Relaxed structures: Im-3m Nb(110) on Cmce KO(111)

10 cells of Nb(110) on 2 of KO(111), with [1-10] along [1-10]; the film is strained by +3.2% and −2.8% in the plane and −0.7% along its normal. The learned potential PET-MAD placed the film on the substrate, for up to three pairs of terminations. DFT then relaxed up to 6 Å on each side of the interface, with the rest of the substrate held and the rest of the film rigid, and the same atoms of each slab alone.

The interface (K40Nb50O40), relaxed in r2SCAN+rVV10:
130
Lattice="4.8002 0 0 -0.3499 16.0341 0 0 0 43.2" pbc="T T F"
K 3.811 3.9 6.507
K 3.636 11.917 6.507
K 2.187 7.412 7.019
K 2.012 15.429 7.019
O 1.415 4.815 7.063
O 1.24 12.832 7.063
O 3.83 1.532 7.652
O 3.655 9.549 7.652
O 4.706 0.316 7.796
O 4.531 8.333 7.796
K 1.42 2.437 8.319
O 2.272 5.035 8.29
K 1.245 10.454 8.319
O 2.096 13.052 8.29
K -0.103 5.983 9.012
K -0.278 14 9.012
K 3.908 1.014 10.236
K 3.733 9.031 10.236
O 1.521 1.936 10.933
K 2.344 4.49 10.926
O 1.346 9.953 10.933
K 2.169 12.507 10.926
O 3.834 6.648 11.456
O 3.659 14.665 11.456
O -0.083 5.428 11.608
O -0.258 13.444 11.608
O 2.404 2.13 12.138
K 1.424 7.585 12.144
O 2.229 10.146 12.138
K 1.249 15.602 12.144
K 0.014 3.055 12.841
K -0.161 11.072 12.841
K 3.911 6.15 14.066
K 3.736 14.167 14.066
K 2.502 1.62 14.763
O 1.521 7.075 14.769
K 2.327 9.637 14.763
O 1.346 15.092 14.769
O 4.009 3.777 15.299
O 3.834 11.794 15.299
O 0.092 2.557 15.451
O -0.083 10.574 15.451
K 1.599 4.715 15.987
O 2.404 7.276 15.982
K 1.424 12.732 15.987
O 2.229 15.293 15.982
K 0.189 0.185 16.685
K 0.014 8.202 16.685
K 4.086 3.279 17.909
K 3.911 11.296 17.909
O 1.696 4.205 18.612
K 2.502 6.767 18.607
O 1.521 12.222 18.612
K 2.327 14.784 18.607
O 4.184 0.907 19.143
O 4.009 8.924 19.143
O 0.085 7.712 19.272
O -0.091 15.729 19.277
K 1.759 1.846 19.842
O 2.578 4.405 19.811
K 1.586 9.864 19.832
O 2.403 12.423 19.811
K 0.195 5.339 20.472
K 0.018 13.355 20.478
K 4.202 0.341 21.749
K 4.028 8.351 21.736
O 1.614 9.303 22.44
O 1.79 1.287 22.464
K 2.662 3.939 22.48
K 2.472 11.969 22.482
O 4.234 6.038 22.915
O 4.051 14.061 22.918
O 0.28 4.864 23.047
O 0.086 12.882 23.062
O 2.712 1.552 23.586
O 2.538 9.572 23.555
K 1.751 6.978 23.944
K 1.566 14.998 23.963
K 0.287 2.459 24.3
K 0.104 10.461 24.282
Nb 2.405 1.34 27.675
Nb -0.029 2.963 27.749
Nb 2.327 4.561 27.698
Nb -0.096 6.153 27.669
Nb 2.272 7.774 27.711
Nb -0.148 9.356 27.736
Nb 2.223 10.976 27.7
Nb -0.208 12.578 27.68
Nb 2.147 14.171 27.715
Nb -0.295 15.791 27.686
Nb 0.013 1.346 29.925
Nb 2.374 2.95 29.921
Nb -0.059 4.565 29.928
Nb 2.305 6.16 29.919
Nb -0.125 7.756 29.924
Nb 2.247 9.37 29.928
Nb -0.182 10.978 29.924
Nb 2.182 12.574 29.923
Nb -0.255 14.179 29.915
Nb 2.103 15.786 29.917
Nb 2.418 1.351 32.228
Nb -0.017 2.954 32.228
Nb 2.348 4.558 32.228
Nb -0.087 6.161 32.228
Nb 2.278 7.764 32.228
Nb -0.157 9.368 32.228
Nb 2.208 10.971 32.228
Nb -0.227 12.575 32.228
Nb 2.138 14.178 32.228
Nb -0.297 15.781 32.228
Nb 0.017 1.349 34.556
Nb 2.382 2.953 34.556
Nb -0.053 4.556 34.556
Nb 2.312 6.16 34.556
Nb -0.123 7.763 34.556
Nb 2.242 9.366 34.556
Nb -0.193 10.97 34.556
Nb 2.172 12.573 34.556
Nb -0.263 14.177 34.556
Nb 2.102 15.78 34.556
Nb 2.418 1.345 36.771
Nb -0.017 2.949 36.771
Nb 2.348 4.552 36.771
Nb -0.087 6.156 36.771
Nb 2.278 7.759 36.771
Nb -0.157 9.363 36.771
Nb 2.208 10.966 36.771
Nb -0.227 12.569 36.771
Nb 2.138 14.173 36.771
Nb -0.297 15.776 36.771

The strained slab of Im-3m Nb(110) alone (Nb50), relaxed in r2SCAN+rVV10:
50
Lattice="4.8002 0 0 -0.3499 16.0341 0 0 0 22.4" pbc="T T F"
Nb 2.411 1.347 6.658
Nb -0.02 2.951 6.655
Nb 2.343 4.556 6.656
Nb -0.087 6.158 6.655
Nb 2.276 7.76 6.656
Nb -0.16 9.365 6.655
Nb 2.204 10.969 6.655
Nb -0.226 12.571 6.655
Nb 2.132 14.174 6.656
Nb -0.297 15.778 6.656
Nb 0.014 1.354 8.875
Nb 2.379 2.958 8.875
Nb -0.055 4.561 8.875
Nb 2.31 6.165 8.874
Nb -0.125 7.768 8.874
Nb 2.24 9.371 8.875
Nb -0.195 10.974 8.875
Nb 2.17 12.577 8.875
Nb -0.265 14.181 8.875
Nb 2.098 15.784 8.875
Nb 2.415 1.358 11.202
Nb -0.02 2.962 11.202
Nb 2.345 4.565 11.202
Nb -0.09 6.169 11.202
Nb 2.275 7.772 11.202
Nb -0.16 9.375 11.202
Nb 2.205 10.979 11.202
Nb -0.23 12.582 11.202
Nb 2.135 14.186 11.202
Nb -0.3 15.789 11.202
Nb 0.014 1.357 13.53
Nb 2.38 2.96 13.53
Nb -0.056 4.564 13.53
Nb 2.309 6.167 13.53
Nb -0.126 7.771 13.53
Nb 2.24 9.374 13.53
Nb -0.196 10.977 13.53
Nb 2.17 12.581 13.53
Nb -0.266 14.184 13.53
Nb 2.099 15.788 13.53
Nb 2.415 1.353 15.745
Nb -0.02 2.956 15.745
Nb 2.345 4.56 15.745
Nb -0.09 6.163 15.745
Nb 2.275 7.767 15.745
Nb -0.16 9.37 15.745
Nb 2.205 10.973 15.745
Nb -0.23 12.577 15.745
Nb 2.135 14.18 15.745
Nb -0.3 15.784 15.745
